Relaxed crystal structures

UAs2 (Cmmm), relaxed in HSE06:
{"group": "Cmmm", "cell": {"a": 7.432, "b": 7.528, "c": 5.456}, "sites": [["U", "2a", 0, 0, 0], ["U", "2c", 0.5, 0, 0.5], ["As", "8m", 0.25, 0.25, 0.2312]]}
